Relaxed crystal structures

Pt3In5Bi (P3m1), relaxed in r2SCAN+rVV10:
{"group": "P3m1", "cell": {"a": 4.547, "c": 11.217}, "sites": [["Pt", "1a", 0, 0, 0], ["Pt", "1c", "2/3", "1/3", 0.3426], ["Pt", "1b", "1/3", "2/3", 0.6752], ["Bi", "1a", 0, 0, 0.2535], ["In", "1a", 0, 0, 0.7545], ["In", "1c", "2/3", "1/3", 0.5929], ["In", "1c", "2/3", "1/3", 0.0759], ["In", "1b", "1/3", "2/3", 0.9185], ["In", "1b", "1/3", "2/3", 0.4328]]}

Li5PtBi2 (P-4m2), relaxed in r2SCAN:
{"group": "P-4m2", "cell": {"a": 4.634, "c": 6.725}, "sites": [["Pt", "1a", 0, 0, 0], ["Bi", "2g", 0, 0.5, 0.2488], ["Li", "1b", 0.5, 0.5, 0], ["Li", "1c", 0.5, 0.5, 0.5], ["Li", "1d", 0, 0, 0.5], ["Li", "2g", 0, 0.5, 0.789]]}

Li7Pt4Bi4 (P-43m), relaxed in r2SCAN+rVV10:
{"group": "P-43m", "cell": {"a": 6.43}, "sites": [["Li", "3c", 0, 0.5, 0.5], ["Bi", "4e", 0.2432, 0.2432, 0.2432], ["Li", "4e", 0.7605, 0.7605, 0.7605], ["Pt", "1b", 0.5, 0.5, 0.5], ["Pt", "3d", 0.5, 0, 0]]}

Li3Pt2Bi2 (P-4m2), relaxed in r2SCAN+rVV10:
{"group": "P-4m2", "cell": {"a": 4.49, "c": 6.456}, "sites": [["Li", "1c", 0.5, 0.5, 0.5], ["Li", "2g", 0, 0.5, 0.7659], ["Pt", "1b", 0.5, 0.5, 0], ["Pt", "1d", 0, 0, 0.5], ["Bi", "2g", 0, 0.5, 0.2391]]}

Li5Pt4Bi4 (P-43m), relaxed in r2SCAN+rVV10:
{"group": "P-43m", "cell": {"a": 6.345}, "sites": [["Li", "1a", 0, 0, 0], ["Bi", "4e", 0.2547, 0.2547, 0.2547], ["Li", "4e", 0.7437, 0.7437, 0.7437], ["Pt", "1b", 0.5, 0.5, 0.5], ["Pt", "3d", 0.5, 0, 0]]}

Li4Pt3Bi3 (Imm2), relaxed in r2SCAN:
{"group": "Imm2", "cell": {"a": 4.449, "b": 13.328, "c": 6.549}, "sites": [["Li", "2a", 0, 0, 0], ["Li", "2b", 0, 0.5, 0.2385], ["Li", "4d", 0, 0.1707, 0.2749], ["Pt", "2a", 0, 0, 0.5292], ["Pt", "4d", 0, 0.3472, 0.5069], ["Bi", "2b", 0, 0.5, 0.7884], ["Bi", "4d", 0, 0.1763, 0.7516]]}

Li3Pt2Bi2 (P-4m2), relaxed in r2SCAN:
{"group": "P-4m2", "cell": {"a": 4.51, "c": 6.484}, "sites": [["Li", "1c", 0.5, 0.5, 0.5], ["Li", "2g", 0, 0.5, 0.7662], ["Pt", "1b", 0.5, 0.5, 0], ["Pt", "1d", 0, 0, 0.5], ["Bi", "2g", 0, 0.5, 0.2393]]}

Li3Pt2Bi2 (I-42d), relaxed in r2SCAN:
{"group": "I-42d", "cell": {"a": 6.472, "c": 12.458}, "sites": [["Li", "4a", 0, 0, 0], ["Li", "8d", 0.7272, 0.25, 0.125], ["Pt", "8c", 0, 0, 0.2294], ["Bi", "8d", 0.2827, 0.25, 0.125]]}

Li3Pt2Bi2 (I-42d), relaxed in r2SCAN+rVV10:
{"group": "I-42d", "cell": {"a": 6.439, "c": 12.399}, "sites": [["Li", "4a", 0, 0, 0], ["Li", "8d", 0.727, 0.25, 0.125], ["Pt", "8c", 0, 0, 0.229], ["Bi", "8d", 0.2841, 0.25, 0.125]]}

Li3Pt2Bi2 (Pmn21), relaxed in r2SCAN+rVV10:
{"group": "Pmn2_1", "cell": {"a": 4.421, "b": 8.92, "c": 6.554}, "sites": [["Li", "2a", 0, 0.1287, 0], ["Li", "2a", 0, 0.3847, 0.2635], ["Li", "2a", 0, 0.8718, 0.2521], ["Pt", "2a", 0, 0.102, 0.5378], ["Pt", "2a", 0, 0.6374, 0.4953], ["Bi", "2a", 0, 0.383, 0.7388], ["Bi", "2a", 0, 0.8541, 0.7883]]}

Li3Pt2Bi2 (R3m), relaxed in r2SCAN+rVV10:
{"group": "R3m", "cell": {"a": 4.533, "c": 21.92}, "sites": [["Li", "3a", 0, 0, 0], ["Bi", "3a", 0, 0, 0.1278], ["Pt", "3a", 0, 0, 0.2534], ["Li", "3a", 0, 0, 0.3838], ["Bi", "3a", 0, 0, 0.6177], ["Pt", "3a", 0, 0, 0.7442], ["Li", "3a", 0, 0, 0.8684]]}
